Relaxed surfaces of Pt3O4 (Pm-3n)

Miller indices refer to the conventional cell with roughly a = 5.6 Å. A slab's termination, or an adsorbate's site, needn't be the most stable one. Unless it was free, the lattice is the bulk crystal's, which may come from another functional.

A (100) slab (32 O and 24 Pt atoms), relaxed in RPBE:
56
Lattice="5.6847 0 0 0 11.3694 0 0 0 25.5894" pbc="T T F"
Pt 1.552 8.527 8.12
Pt 4.133 8.527 8.12
O 1.399 6.611 8.307
O 4.286 6.611 8.307
O 1.399 10.443 8.307
O 4.286 10.443 8.307
Pt 2.842 0.454 8.646
Pt 2.842 5.231 8.646
O 1.377 1.667 8.742
O 4.307 1.667 8.742
O 1.377 4.017 8.742
O 4.307 4.017 8.742
Pt 0 6.802 9.786
Pt 0 10.253 9.786
Pt 0 1.536 10.127
Pt 0 4.149 10.127
O 1.448 7.073 11.18
O 4.237 7.073 11.18
O 1.448 9.982 11.18
O 4.237 9.982 11.18
Pt 2.842 0.056 11.43
Pt 2.842 5.628 11.43
O 1.395 1.429 11.597
O 4.289 1.429 11.597
O 1.395 4.256 11.597
O 4.289 4.256 11.597
Pt 1.413 8.527 12.566
Pt 4.271 8.527 12.566
Pt 1.413 2.842 13.023
Pt 4.271 2.842 13.023
O 1.395 7.113 13.992
O 4.289 7.113 13.992
O 1.395 9.941 13.992
O 4.289 9.941 13.992
Pt 2.842 5.741 14.16
Pt 2.842 11.313 14.16
O 1.448 1.388 14.409
O 4.237 1.388 14.409
O 1.448 4.297 14.409
O 4.237 4.297 14.409
Pt 0 7.221 15.462
Pt 0 9.833 15.462
Pt 0 1.117 15.803
Pt 0 4.568 15.803
O 1.377 7.352 16.847
O 4.307 7.352 16.847
O 1.377 9.702 16.847
O 4.307 9.702 16.847
Pt 2.842 6.139 16.943
Pt 2.842 10.915 16.943
O 1.399 0.927 17.282
O 4.286 0.927 17.282
O 1.399 4.758 17.282
O 4.286 4.758 17.282
Pt 1.552 2.842 17.469
Pt 4.133 2.842 17.469

A (100) slab with O added as an adsorbate (33 O and 24 Pt atoms), relaxed in RPBE with the first 40 atoms held:
57
Lattice="5.6847 0 0 0 11.3694 0 0 0 25.5894" pbc="T T F"
Pt 1.552 8.527 6.87
Pt 4.133 8.527 6.87
O 1.399 6.611 7.057
O 4.286 6.611 7.057
O 1.399 10.443 7.057
O 4.286 10.443 7.057
Pt 2.842 0.454 7.396
Pt 2.842 5.231 7.396
O 1.377 1.667 7.492
O 4.307 1.667 7.492
O 1.377 4.017 7.492
O 4.307 4.017 7.492
Pt 0 6.802 8.536
Pt 0 10.253 8.536
Pt 0 1.536 8.877
Pt 0 4.149 8.877
O 1.448 7.073 9.93
O 4.237 7.073 9.93
O 1.448 9.982 9.93
O 4.237 9.982 9.93
Pt 2.842 0.056 10.18
Pt 2.842 5.628 10.18
O 1.395 1.429 10.347
O 4.289 1.429 10.347
O 1.395 4.256 10.347
O 4.289 4.256 10.347
Pt 1.413 8.527 11.316
Pt 4.271 8.527 11.316
Pt 1.413 2.842 11.773
Pt 4.271 2.842 11.773
O 1.395 7.113 12.742
O 4.289 7.113 12.742
O 1.395 9.941 12.742
O 4.289 9.941 12.742
Pt 2.842 5.741 12.91
Pt 2.842 11.313 12.91
O 1.448 1.388 13.159
O 4.237 1.388 13.159
O 1.448 4.297 13.159
O 4.237 4.297 13.159
Pt 0 7.214 14.211
Pt 0 9.841 14.211
Pt 0 1.144 14.562
Pt 0 4.541 14.562
O 1.393 7.349 15.574
O 4.292 7.349 15.574
O 1.393 9.706 15.574
O 4.291 9.706 15.574
Pt 2.842 6.113 15.682
Pt 2.842 10.942 15.682
O 1.342 0.89 16.067
O 4.342 0.89 16.067
O 1.342 4.795 16.067
O 4.343 4.796 16.067
Pt 1.441 2.843 16.3
Pt 4.244 2.843 16.3
O 2.842 2.84 17.64

A (100) slab with Cl added as an adsorbate (1 Cl, 32 O and 24 Pt atoms), relaxed in RPBE with the first 40 atoms held:
57
Lattice="5.6847 0 0 0 11.3694 0 0 0 25.5894" pbc="T T F"
Pt 1.552 8.527 6.87
Pt 4.133 8.527 6.87
O 1.399 6.611 7.057
O 4.286 6.611 7.057
O 1.399 10.443 7.057
O 4.286 10.443 7.057
Pt 2.842 0.454 7.396
Pt 2.842 5.231 7.396
O 1.377 1.667 7.492
O 4.307 1.667 7.492
O 1.377 4.017 7.492
O 4.307 4.017 7.492
Pt 0 6.802 8.536
Pt 0 10.253 8.536
Pt 0 1.536 8.877
Pt 0 4.149 8.877
O 1.448 7.073 9.93
O 4.237 7.073 9.93
O 1.448 9.982 9.93
O 4.237 9.982 9.93
Pt 2.842 0.056 10.18
Pt 2.842 5.628 10.18
O 1.395 1.429 10.347
O 4.289 1.429 10.347
O 1.395 4.256 10.347
O 4.289 4.256 10.347
Pt 1.413 8.527 11.316
Pt 4.271 8.527 11.316
Pt 1.413 2.842 11.773
Pt 4.271 2.842 11.773
O 1.395 7.113 12.742
O 4.289 7.113 12.742
O 1.395 9.941 12.742
O 4.289 9.941 12.742
Pt 2.842 5.741 12.91
Pt 2.842 11.313 12.91
O 1.448 1.388 13.159
O 4.237 1.388 13.159
O 1.448 4.297 13.159
O 4.237 4.297 13.159
Pt 0 7.212 14.211
Pt 0 9.842 14.211
Pt 0 1.133 14.564
Pt 0 4.551 14.564
O 1.388 7.349 15.579
O 4.295 7.35 15.578
O 1.389 9.704 15.579
O 4.296 9.705 15.579
Pt 2.842 6.118 15.688
Pt 2.842 10.935 15.688
O 1.345 0.89 16.062
O 4.338 0.891 16.061
O 1.346 4.793 16.062
O 4.339 4.795 16.062
Pt 1.454 2.842 16.285
Pt 4.229 2.843 16.284
Cl 2.842 2.84 18.234

A (100) slab with OH added as an adsorbate (1 H, 65 O and 48 Pt atoms), relaxed in r2SCAN with the first 60 atoms held:
114
Lattice="11.1884 0 0 0 11.1884 0 0 0 25.4084" pbc="T T F"
Pt 1.527 8.391 6.863
Pt 4.067 8.391 6.863
Pt 7.122 8.391 6.863
Pt 9.661 8.391 6.863
O 1.384 6.495 7.048
O 4.21 6.495 7.048
O 6.978 6.495 7.048
O 9.805 6.495 7.048
O 1.384 10.287 7.048
O 4.21 10.287 7.048
O 6.978 10.287 7.048
O 9.805 10.287 7.048
Pt 2.797 0.461 7.376
Pt 8.391 0.461 7.376
Pt 2.797 5.133 7.376
Pt 8.391 5.133 7.376
O 1.357 1.66 7.483
O 4.237 1.66 7.483
O 6.951 1.66 7.483
O 9.832 1.66 7.483
O 1.357 3.934 7.483
O 4.237 3.934 7.483
O 6.951 3.934 7.483
O 9.832 3.934 7.483
Pt 0 6.679 8.488
Pt 5.594 6.679 8.488
Pt 0 10.103 8.488
Pt 5.594 10.103 8.488
Pt 0 1.518 8.846
Pt 5.594 1.518 8.846
Pt 0 4.076 8.846
Pt 5.594 4.076 8.846
O 1.424 6.955 9.853
O 4.17 6.955 9.853
O 7.019 6.955 9.853
O 9.764 6.955 9.853
O 1.424 9.828 9.853
O 4.17 9.828 9.853
O 7.019 9.828 9.853
O 9.764 9.828 9.853
Pt 2.797 0.057 10.115
Pt 8.391 0.057 10.115
Pt 2.797 5.537 10.115
Pt 8.391 5.537 10.115
O 1.373 1.407 10.29
O 4.221 1.407 10.29
O 6.967 1.407 10.29
O 9.815 1.407 10.29
O 1.373 4.187 10.29
O 4.221 4.187 10.29
O 6.967 4.187 10.29
O 9.815 4.187 10.29
Pt 1.389 8.391 11.213
Pt 4.205 8.391 11.213
Pt 6.983 8.391 11.213
Pt 9.799 8.391 11.213
Pt 1.389 2.797 11.695
Pt 4.205 2.797 11.695
Pt 6.983 2.797 11.695
Pt 9.799 2.797 11.695
O 1.373 6.994 12.617
O 4.222 6.993 12.616
O 6.965 6.994 12.614
O 9.819 6.993 12.614
O 1.375 9.786 12.618
O 4.218 9.785 12.618
O 6.963 9.792 12.612
O 9.818 9.791 12.613
Pt 2.797 5.642 12.797
Pt 8.391 5.646 12.799
Pt 2.797 11.139 12.793
Pt 8.391 11.139 12.795
O 1.426 1.371 13.059
O 4.168 1.371 13.059
O 7.024 1.371 13.068
O 9.759 1.37 13.068
O 1.424 4.221 13.062
O 4.17 4.221 13.061
O 7.024 4.224 13.069
O 9.758 4.224 13.069
Pt 5.598 7.109 14.06
Pt 11.185 7.11 14.06
Pt 5.596 9.68 14.059
Pt 11.187 9.68 14.059
Pt 0.005 1.091 14.43
Pt 5.59 1.092 14.43
Pt 0.001 4.497 14.434
Pt 5.593 4.496 14.434
O 1.359 7.252 15.417
O 4.236 7.252 15.416
O 6.964 7.263 15.406
O 9.819 7.263 15.406
O 1.358 9.534 15.419
O 4.237 9.534 15.419
O 6.963 9.539 15.408
O 9.82 9.539 15.408
Pt 2.797 6.049 15.534
Pt 8.391 6.043 15.525
Pt 2.797 10.735 15.536
Pt 8.391 10.76 15.523
O 1.389 0.903 15.883
O 4.206 0.903 15.884
O 6.907 0.871 15.908
O 9.877 0.871 15.908
O 1.389 4.693 15.886
O 4.205 4.692 15.885
O 6.908 4.751 15.91
O 9.875 4.752 15.91
Pt 1.531 2.798 16.081
Pt 4.062 2.798 16.082
Pt 6.982 2.815 16.071
Pt 9.802 2.816 16.072
O 8.391 2.761 17.557
H 8.391 1.868 17.936

A (100) slab with O2H added as an adsorbate (1 H, 66 O and 48 Pt atoms), relaxed in r2SCAN with the first 60 atoms held:
115
Lattice="11.1884 0 0 0 11.1884 0 0 0 25.4084" pbc="T T F"
Pt 1.527 8.391 6.863
Pt 4.067 8.391 6.863
Pt 7.122 8.391 6.863
Pt 9.661 8.391 6.863
O 1.384 6.495 7.048
O 4.21 6.495 7.048
O 6.978 6.495 7.048
O 9.805 6.495 7.048
O 1.384 10.287 7.048
O 4.21 10.287 7.048
O 6.978 10.287 7.048
O 9.805 10.287 7.048
Pt 2.797 0.461 7.376
Pt 8.391 0.461 7.376
Pt 2.797 5.133 7.376
Pt 8.391 5.133 7.376
O 1.357 1.66 7.483
O 4.237 1.66 7.483
O 6.951 1.66 7.483
O 9.832 1.66 7.483
O 1.357 3.934 7.483
O 4.237 3.934 7.483
O 6.951 3.934 7.483
O 9.832 3.934 7.483
Pt 0 6.679 8.488
Pt 5.594 6.679 8.488
Pt 0 10.103 8.488
Pt 5.594 10.103 8.488
Pt 0 1.518 8.846
Pt 5.594 1.518 8.846
Pt 0 4.076 8.846
Pt 5.594 4.076 8.846
O 1.424 6.955 9.853
O 4.17 6.955 9.853
O 7.019 6.955 9.853
O 9.764 6.955 9.853
O 1.424 9.828 9.853
O 4.17 9.828 9.853
O 7.019 9.828 9.853
O 9.764 9.828 9.853
Pt 2.797 0.057 10.115
Pt 8.391 0.057 10.115
Pt 2.797 5.537 10.115
Pt 8.391 5.537 10.115
O 1.373 1.407 10.29
O 4.221 1.407 10.29
O 6.967 1.407 10.29
O 9.815 1.407 10.29
O 1.373 4.187 10.29
O 4.221 4.187 10.29
O 6.967 4.187 10.29
O 9.815 4.187 10.29
Pt 1.389 8.391 11.213
Pt 4.205 8.391 11.213
Pt 6.983 8.391 11.213
Pt 9.799 8.391 11.213
Pt 1.389 2.797 11.695
Pt 4.205 2.797 11.695
Pt 6.983 2.797 11.695
Pt 9.799 2.797 11.695
O 1.37 6.992 12.613
O 4.224 6.992 12.613
O 6.968 6.995 12.618
O 9.814 6.995 12.618
O 1.37 9.791 12.613
O 4.223 9.79 12.613
O 6.968 9.788 12.617
O 9.815 9.787 12.617
Pt 2.797 5.644 12.798
Pt 8.391 5.643 12.796
Pt 2.797 11.139 12.792
Pt 8.392 11.139 12.795
O 1.432 1.372 13.069
O 4.163 1.371 13.068
O 7.02 1.372 13.059
O 9.764 1.372 13.06
O 1.43 4.222 13.07
O 4.164 4.222 13.07
O 7.018 4.222 13.059
O 9.765 4.222 13.059
Pt 0.003 7.107 14.059
Pt 5.591 7.107 14.06
Pt 0.003 9.676 14.06
Pt 5.591 9.675 14.059
Pt 5.598 1.092 14.429
Pt 11.186 1.093 14.43
Pt 5.597 4.497 14.433
Pt 11.185 4.497 14.432
O 1.37 7.254 15.406
O 4.226 7.253 15.408
O 6.953 7.252 15.417
O 9.83 7.252 15.417
O 1.368 9.526 15.411
O 4.226 9.525 15.411
O 6.952 9.532 15.418
O 9.831 9.533 15.42
Pt 2.797 6.034 15.526
Pt 8.391 6.049 15.535
Pt 2.798 10.744 15.525
Pt 8.392 10.733 15.536
O 1.312 0.857 15.913
O 4.283 0.856 15.908
O 6.983 0.903 15.881
O 9.8 0.903 15.882
O 1.311 4.742 15.904
O 4.28 4.739 15.904
O 6.984 4.693 15.883
O 9.798 4.692 15.883
Pt 1.388 2.802 16.086
Pt 4.204 2.799 16.088
Pt 7.125 2.798 16.083
Pt 9.656 2.798 16.083
O 2.795 2.88 17.558
H 2.73 1.008 17.964
O 2.794 1.811 18.512

A (100) slab with O2H added as an adsorbate (1 H, 66 O and 48 Pt atoms), relaxed in r2SCAN with the first 60 atoms held:
115
Lattice="11.1884 0 0 0 11.1884 0 0 0 25.4084" pbc="T T F"
Pt 1.527 8.391 6.863
Pt 4.067 8.391 6.863
Pt 7.122 8.391 6.863
Pt 9.661 8.391 6.863
O 1.384 6.495 7.048
O 4.21 6.495 7.048
O 6.978 6.495 7.048
O 9.805 6.495 7.048
O 1.384 10.287 7.048
O 4.21 10.287 7.048
O 6.978 10.287 7.048
O 9.805 10.287 7.048
Pt 2.797 0.461 7.376
Pt 8.391 0.461 7.376
Pt 2.797 5.133 7.376
Pt 8.391 5.133 7.376
O 1.357 1.66 7.483
O 4.237 1.66 7.483
O 6.951 1.66 7.483
O 9.832 1.66 7.483
O 1.357 3.934 7.483
O 4.237 3.934 7.483
O 6.951 3.934 7.483
O 9.832 3.934 7.483
Pt 0 6.679 8.488
Pt 5.594 6.679 8.488
Pt 0 10.103 8.488
Pt 5.594 10.103 8.488
Pt 0 1.518 8.846
Pt 5.594 1.518 8.846
Pt 0 4.076 8.846
Pt 5.594 4.076 8.846
O 1.424 6.955 9.853
O 4.17 6.955 9.853
O 7.019 6.955 9.853
O 9.764 6.955 9.853
O 1.424 9.828 9.853
O 4.17 9.828 9.853
O 7.019 9.828 9.853
O 9.764 9.828 9.853
Pt 2.797 0.057 10.115
Pt 8.391 0.057 10.115
Pt 2.797 5.537 10.115
Pt 8.391 5.537 10.115
O 1.373 1.407 10.29
O 4.221 1.407 10.29
O 6.967 1.407 10.29
O 9.815 1.407 10.29
O 1.373 4.187 10.29
O 4.221 4.187 10.29
O 6.967 4.187 10.29
O 9.815 4.187 10.29
Pt 1.389 8.391 11.213
Pt 4.205 8.391 11.213
Pt 6.983 8.391 11.213
Pt 9.799 8.391 11.213
Pt 1.389 2.797 11.695
Pt 4.205 2.797 11.695
Pt 6.983 2.797 11.695
Pt 9.799 2.797 11.695
O 1.386 7.003 12.62
O 4.238 6.989 12.612
O 6.977 7.006 12.624
O 9.824 6.997 12.616
O 1.381 9.781 12.619
O 4.226 9.786 12.619
O 6.961 9.785 12.618
O 9.817 9.789 12.613
Pt 2.805 5.647 12.793
Pt 8.395 5.651 12.791
Pt 2.8 11.134 12.798
Pt 8.386 11.133 12.795
O 1.418 1.355 13.047
O 1.421 4.24 13.043
O 7.016 4.236 13.049
O 4.151 1.385 13.082
O 7.008 1.364 13.061
O 9.755 1.365 13.059
O 4.153 4.21 13.084
O 9.758 4.23 13.058
Pt 0.013 7.109 14.063
Pt 5.603 7.108 14.066
Pt 0.005 9.668 14.06
Pt 5.594 9.67 14.066
Pt 5.585 1.128 14.443
Pt 11.184 1.077 14.414
Pt 0.002 4.509 14.414
Pt 5.6 4.498 14.428
O 1.365 7.243 15.433
O 4.237 7.259 15.417
O 6.958 7.252 15.434
O 9.842 7.257 15.422
O 1.353 9.523 15.436
O 4.235 9.519 15.422
O 6.953 9.528 15.426
O 9.832 9.523 15.418
Pt 2.814 6.038 15.516
Pt 8.404 6.055 15.527
Pt 2.801 10.719 15.528
Pt 8.395 10.728 15.526
O 1.387 0.887 15.838
O 1.406 4.682 15.829
O 4.247 0.867 15.934
O 6.985 0.898 15.869
O 9.815 0.894 15.865
O 4.288 4.729 15.908
O 6.995 4.696 15.864
O 9.824 4.698 15.866
Pt 1.541 2.785 15.978
Pt 7.152 2.794 16.028
Pt 9.684 2.796 16.041
Pt 4.105 2.776 16.232
O 3.846 3.427 18.073
H 5.104 4.8 18.127
O 5.083 3.9 18.502
